Relaxed structures: P42/mnm SnO2(101) on P-3m1 CaMg2As2(0001)

4 cells of SnO2(101) on 7 of CaMg2As2(0001), with [12-1] along [5-4-10]; the film is strained by +4.5% and +0.1% in the plane and −1.7% along its normal. The learned potential PET-MAD placed the film on the substrate, for up to three pairs of terminations. DFT then relaxed up to 6 Å on each side of the interface, with the rest of the substrate held and the rest of the film rigid, and the same atoms of each slab alone.

The interface (42 As, 21 Ca, 42 Mg, 112 O and 56 Sn atoms), relaxed in r2SCAN+rVV10:
273
Lattice="-2.1677 11.2638 0 -8.6709 -7.5092 0 0 0 51.2" pbc="T T F"
Mg -8.674 -2.499 6.688
Mg -4.338 -2.499 6.688
Mg -6.506 1.256 6.688
Mg -2.171 1.256 6.688
Mg -8.674 5.011 6.688
Mg -4.338 5.011 6.688
Mg -2.171 8.765 6.688
As -8.673 -5.003 7.307
As -6.505 -1.248 7.307
As -2.17 -1.248 7.307
As -8.673 2.506 7.307
As -4.337 2.506 7.307
As -6.505 6.261 7.307
As -2.17 6.261 7.307
Ca -8.667 -7.505 9.141
Ca -6.5 -3.75 9.141
Ca -8.667 0.004 9.141
Ca -4.332 0.004 9.141
Ca -6.5 3.759 9.141
Ca -2.164 3.759 9.141
Ca -4.332 7.513 9.141
As -8.671 -2.504 10.889
As -4.335 -2.504 10.889
As -6.503 1.251 10.889
As -2.167 1.251 10.889
As -8.671 5.006 10.889
As -4.335 5.006 10.889
As -2.167 8.76 10.889
Mg -8.671 -5.006 11.707
Mg -6.503 -1.251 11.707
Mg -2.168 -1.251 11.707
Mg -8.671 2.503 11.707
Mg -4.335 2.503 11.707
Mg -6.503 6.258 11.707
Mg -2.168 6.258 11.707
Mg -8.671 -2.503 13.609
Mg -4.335 -2.503 13.609
Mg -6.503 1.252 13.609
Mg -2.168 1.252 13.609
Mg -8.671 5.006 13.609
Mg -4.335 5.006 13.609
Mg -2.168 8.761 13.609
As -8.671 -5.006 14.428
As -6.503 -1.251 14.428
As -2.168 -1.251 14.428
As -8.671 2.503 14.428
As -4.335 2.503 14.428
As -6.503 6.258 14.428
As -2.168 6.258 14.428
Ca -6.503 -3.755 16.208
Ca -8.671 0 16.208
Ca -4.335 0 16.208
Ca 0 0 16.208
Ca -6.503 3.755 16.208
Ca -2.168 3.755 16.208
Ca -4.335 7.509 16.208
As -8.671 -2.503 17.988
As -4.335 -2.503 17.988
As -6.503 1.252 17.988
As -2.168 1.252 17.988
As -8.671 5.006 17.988
As -4.335 5.006 17.988
As -2.168 8.761 17.988
Mg -8.671 -5.006 18.806
Mg -6.503 -1.251 18.806
Mg -2.168 -1.251 18.806
Mg -8.671 2.503 18.806
Mg -4.335 2.503 18.806
Mg -6.503 6.258 18.806
Mg -2.168 6.258 18.806
Mg -8.671 -2.503 20.709
Mg -4.335 -2.503 20.709
Mg -6.503 1.252 20.709
Mg -2.168 1.252 20.709
Mg -8.671 5.006 20.709
Mg -4.335 5.006 20.709
Mg -2.168 8.761 20.709
As -8.684 -5.002 21.516
As -2.18 -1.239 21.502
As -8.627 2.531 21.485
As -2.195 6.245 21.474
As -6.466 -1.264 21.556
As -4.335 2.479 21.552
As -6.53 6.259 21.581
Ca -8.597 0.018 23.155
Ca -10.799 3.779 23.233
Ca -6.433 3.719 23.316
Ca -2.239 3.776 23.258
Ca -4.406 7.588 23.276
Ca -6.66 -3.745 23.361
Ca -4.215 -0.07 23.464
As -1.976 8.745 24.448
As -8.985 -2.308 24.842
As -1.951 0.81 25.18
As -6.424 1.334 25.198
As -9.084 5.247 25.22
As -4.437 4.816 25.275
As -4.239 -2.488 25.366
Mg -6.669 -1.237 25.601
Mg -6.719 6.194 25.823
Mg -2.522 6.63 25.774
Mg -8.413 2.762 25.989
Mg -9.117 -4.662 26.058
Mg -3.971 2.323 26.08
Mg -3.074 9.898 26.384
O -2.288 2.906 27.23
O -4.191 0.767 27.345
O -9.947 2.717 27.32
O -7.38 4.037 27.335
O -3.095 7.986 27.271
O -6.794 -1.061 27.49
O -5.876 6.478 27.537
O -8.487 -3.523 27.563
Sn -6.102 0.791 28.036
Sn -2.311 0.881 28.033
Sn -9.269 4.632 28.024
Sn -5.185 8.288 27.993
Sn -5.562 4.563 28.098
Sn -9.966 0.83 28.226
Sn -1.722 4.53 28.231
Sn -6.747 -2.907 28.289
O -2.048 -1.12 28.638
O -6.391 -4.843 28.847
O -9.713 -1.111 28.836
O -8.014 1.259 28.818
O -0.364 1.29 28.786
O -5.394 2.665 28.844
O -3.625 5.055 28.846
O -4.8 -2.457 28.901
O -5.401 0.251 29.926
O -2.761 1.652 29.895
O -8.655 4.008 29.914
O -4.341 7.771 29.866
O -10.396 1.637 29.998
O -6.039 5.304 29.988
O -7.17 -2.123 30.079
O -1.066 4.008 30.054
Sn -5.254 -1.677 30.731
Sn -4.687 2.047 30.682
Sn -0.891 2.024 30.705
Sn -8.472 2.088 30.7
Sn -7.93 5.787 30.71
Sn -4.193 5.821 30.699
Sn -3.651 9.541 30.673
Sn -9.066 -1.677 30.764
O -3.351 -1.265 31.439
O -0.793 0.09 31.441
O -7.679 -5.062 31.465
O -5.105 -3.642 31.468
O -8.378 0.138 31.471
O -6.596 2.465 31.467
O -4.013 3.864 31.457
O -2.294 6.254 31.451
O -8.307 -2.311 32.525
O -5.754 -0.892 32.528
O -3.971 1.444 32.525
O -9.005 2.863 32.528
O -1.418 2.863 32.528
O -7.223 5.199 32.525
O -4.67 6.617 32.528
O -2.888 8.953 32.525
Sn -8.207 -4.256 33.308
Sn -7.664 -0.502 33.307
Sn -3.871 -0.501 33.308
Sn -7.123 3.253 33.308
Sn -3.329 3.253 33.307
Sn -6.58 7.007 33.307
Sn -2.787 7.008 33.308
Sn -2.245 10.762 33.307
O -8.105 -6.202 34.089
O -6.323 -3.866 34.087
O -3.77 -2.448 34.089
O -9.575 -0.111 34.087
O -1.988 -0.111 34.087
O -7.021 1.307 34.089
O -5.239 3.644 34.087
O -2.686 5.062 34.089
O -8.734 -3.473 35.139
O -6.951 -1.137 35.136
O -4.398 0.282 35.139
O -10.203 2.618 35.136
O -2.616 2.618 35.136
O -7.65 4.037 35.139
O -5.867 6.372 35.136
O -3.314 7.791 35.139
Sn -6.851 -3.082 35.919
Sn -10.103 0.672 35.919
Sn -6.309 0.672 35.919
Sn -2.516 0.672 35.919
Sn -9.56 4.426 35.919
Sn -5.767 4.427 35.919
Sn -1.973 4.426 35.919
Sn -5.225 8.181 35.919
O -6.75 -5.028 36.7
O -4.968 -2.692 36.699
O -2.414 -1.274 36.7
O -8.219 1.063 36.699
O -0.632 1.063 36.699
O -5.666 2.481 36.7
O -3.884 4.817 36.699
O -1.331 6.235 36.7
O -5.596 0.037 37.747
O -8.848 3.792 37.747
O -1.26 3.792 37.747
O -4.512 7.546 37.747
O -7.378 -2.299 37.75
O -3.043 1.456 37.75
O -6.294 5.211 37.75
O -1.959 8.965 37.75
Sn -9.289 -1.909 38.53
Sn -5.496 -1.908 38.53
Sn -8.747 1.846 38.53
Sn -4.953 1.846 38.53
Sn -1.16 1.846 38.53
Sn -8.205 5.6 38.53
Sn -4.412 5.601 38.53
Sn -3.87 9.355 38.53
O -7.947 -5.272 39.31
O -5.394 -3.855 39.312
O -3.612 -1.518 39.31
O -8.646 -0.1 39.312
O -1.059 -0.1 39.312
O -6.864 2.237 39.31
O -4.311 3.655 39.312
O -2.528 5.991 39.31
O -8.572 -2.534 40.359
O -6.014 -1.104 40.357
O -4.237 1.221 40.359
O -9.265 2.65 40.357
O -1.678 2.65 40.357
O -7.488 4.975 40.359
O -4.93 6.405 40.357
O -3.153 8.73 40.359
Sn -8.482 -4.45 41.141
Sn -7.899 -0.746 41.141
Sn -4.147 -0.696 41.141
Sn -3.564 3.008 41.141
Sn -7.398 3.059 41.141
Sn -6.815 6.763 41.141
Sn -3.063 6.813 41.141
Sn -2.48 10.517 41.141
O -8.354 -6.409 41.823
O -6.567 -4.091 41.822
O -4.018 -2.655 41.823
O -9.819 -0.336 41.822
O -2.232 -0.336 41.822
O -7.27 1.1 41.823
O -5.483 3.418 41.822
O -2.935 4.854 41.823
O -8.938 -3.64 43.033
O -7.162 -1.311 43.034
O -4.602 0.114 43.033
O -10.414 2.444 43.034
O -2.826 2.444 43.034
O -7.854 3.869 43.033
O -6.078 6.198 43.034
O -3.518 7.623 43.033
Sn -6.899 -3.376 43.69
Sn -10.151 0.378 43.69
Sn -2.564 0.378 43.69
Sn -6.609 0.667 43.688
Sn -5.815 4.133 43.69
Sn -9.86 4.421 43.688
Sn -2.273 4.421 43.688
Sn -5.525 8.176 43.688
O -6.952 -5.219 44.525
O -5.189 -2.871 44.525
O -2.617 -1.465 44.525
O -8.44 0.883 44.525
O -0.853 0.883 44.525
O -5.868 2.29 44.525
O -4.105 4.638 44.525
O -1.533 6.044 44.525

The strained slab of P42/mnm SnO2(101) alone (112 O and 56 Sn atoms), relaxed in r2SCAN+rVV10:
168
Lattice="-2.1677 11.2638 0 -8.6709 -7.5092 0 0 0 30.24" pbc="T T F"
O -8.511 -3.275 6.521
O -6.747 -0.931 6.52
O -4.175 0.48 6.521
O -9.999 2.823 6.519
O -2.411 2.823 6.519
O -7.427 4.234 6.521
O -5.663 6.578 6.52
O -3.092 7.989 6.521
Sn -6.8 -2.774 7.353
Sn -6.007 0.689 7.353
Sn -10.052 0.981 7.353
Sn -2.465 0.981 7.353
Sn -9.259 4.444 7.353
Sn -1.672 4.444 7.354
Sn -5.716 4.735 7.353
Sn -4.923 8.199 7.354
O -6.544 -4.846 8.006
O -4.769 -2.514 8.007
O -9.795 -1.091 8.006
O -2.208 -1.091 8.006
O -8.02 1.24 8.007
O -0.433 1.241 8.007
O -5.46 2.663 8.006
O -3.685 4.996 8.006
O -7.143 -2.066 9.212
O -5.355 0.249 9.214
O -10.395 1.689 9.213
O -2.808 1.689 9.212
O -8.607 4.004 9.214
O -1.02 4.004 9.214
O -6.059 5.444 9.212
O -4.271 7.758 9.214
Sn -9.061 -1.657 9.9
Sn -5.224 -1.707 9.902
Sn -8.476 2.048 9.901
Sn -0.889 2.047 9.902
Sn -4.725 2.097 9.9
Sn -4.141 5.802 9.902
Sn -7.977 5.852 9.9
Sn -3.641 9.607 9.9
O -7.69 -5.05 10.68
O -5.135 -3.621 10.677
O -3.355 -1.295 10.68
O -8.387 0.133 10.677
O -0.8 0.133 10.678
O -6.606 2.459 10.68
O -4.051 3.888 10.678
O -2.271 6.214 10.68
O -8.313 -2.303 11.726
O -5.76 -0.884 11.729
O -3.978 1.452 11.726
O -9.011 2.871 11.729
O -1.424 2.871 11.729
O -7.229 5.207 11.726
O -4.676 6.625 11.729
O -2.894 8.961 11.726
Sn -8.213 -4.248 12.509
Sn -7.67 -0.494 12.508
Sn -3.877 -0.493 12.509
Sn -7.129 3.261 12.509
Sn -3.335 3.261 12.508
Sn -6.587 7.015 12.508
Sn -2.793 7.016 12.509
Sn -2.251 10.77 12.508
O -8.111 -6.194 13.29
O -6.329 -3.858 13.288
O -3.776 -2.44 13.29
O -9.581 -0.103 13.288
O -1.994 -0.103 13.288
O -7.028 1.315 13.29
O -5.245 3.652 13.288
O -2.692 5.07 13.29
O -8.74 -3.465 14.34
O -6.957 -1.129 14.337
O -4.404 0.29 14.34
O -10.209 2.626 14.337
O -2.622 2.626 14.337
O -7.656 4.045 14.34
O -5.874 6.38 14.337
O -3.32 7.799 14.34
Sn -6.857 -3.074 15.12
Sn -10.109 0.68 15.12
Sn -6.315 0.68 15.12
Sn -2.522 0.68 15.12
Sn -9.567 4.434 15.12
Sn -5.773 4.435 15.12
Sn -1.98 4.434 15.12
Sn -5.231 8.189 15.12
O -6.756 -5.02 15.901
O -4.974 -2.684 15.899
O -2.421 -1.266 15.901
O -8.225 1.071 15.899
O -0.638 1.071 15.899
O -5.672 2.489 15.901
O -3.89 4.825 15.899
O -1.337 6.243 15.901
O -5.602 0.045 16.948
O -8.854 3.8 16.948
O -1.267 3.8 16.948
O -4.518 7.554 16.948
O -7.384 -2.291 16.951
O -3.049 1.464 16.951
O -6.301 5.219 16.951
O -1.965 8.973 16.951
Sn -9.295 -1.901 17.731
Sn -5.502 -1.9 17.731
Sn -8.753 1.854 17.731
Sn -4.96 1.854 17.731
Sn -1.166 1.854 17.731
Sn -8.211 5.608 17.731
Sn -4.418 5.609 17.731
Sn -3.876 9.363 17.731
O -7.954 -5.264 18.511
O -5.401 -3.847 18.513
O -3.618 -1.51 18.511
O -8.652 -0.092 18.513
O -1.065 -0.092 18.513
O -6.87 2.245 18.511
O -4.317 3.663 18.513
O -2.534 5.999 18.511
O -8.578 -2.526 19.56
O -6.02 -1.096 19.558
O -4.243 1.229 19.56
O -9.271 2.658 19.558
O -1.684 2.658 19.558
O -7.494 4.983 19.56
O -4.936 6.413 19.558
O -3.159 8.738 19.56
Sn -8.488 -4.442 20.342
Sn -7.905 -0.738 20.342
Sn -4.153 -0.688 20.342
Sn -3.57 3.016 20.342
Sn -7.404 3.067 20.342
Sn -6.821 6.771 20.342
Sn -3.069 6.821 20.342
Sn -2.486 10.525 20.342
O -8.36 -6.401 21.024
O -6.573 -4.083 21.023
O -4.024 -2.647 21.024
O -9.825 -0.328 21.023
O -2.238 -0.328 21.023
O -7.276 1.108 21.024
O -5.489 3.426 21.023
O -2.941 4.862 21.024
O -8.944 -3.632 22.234
O -7.168 -1.303 22.235
O -4.609 0.122 22.234
O -10.42 2.452 22.235
O -2.833 2.452 22.235
O -7.86 3.877 22.234
O -6.084 6.206 22.235
O -3.525 7.631 22.234
Sn -6.905 -3.368 22.89
Sn -10.157 0.386 22.89
Sn -2.57 0.386 22.89
Sn -6.615 0.675 22.889
Sn -5.822 4.141 22.89
Sn -9.867 4.429 22.889
Sn -2.279 4.429 22.889
Sn -5.531 8.184 22.889
O -6.958 -5.211 23.726
O -5.195 -2.863 23.726
O -2.623 -1.457 23.726
O -8.446 0.891 23.726
O -0.859 0.891 23.726
O -5.874 2.298 23.726
O -4.111 4.646 23.726
O -1.539 6.052 23.726
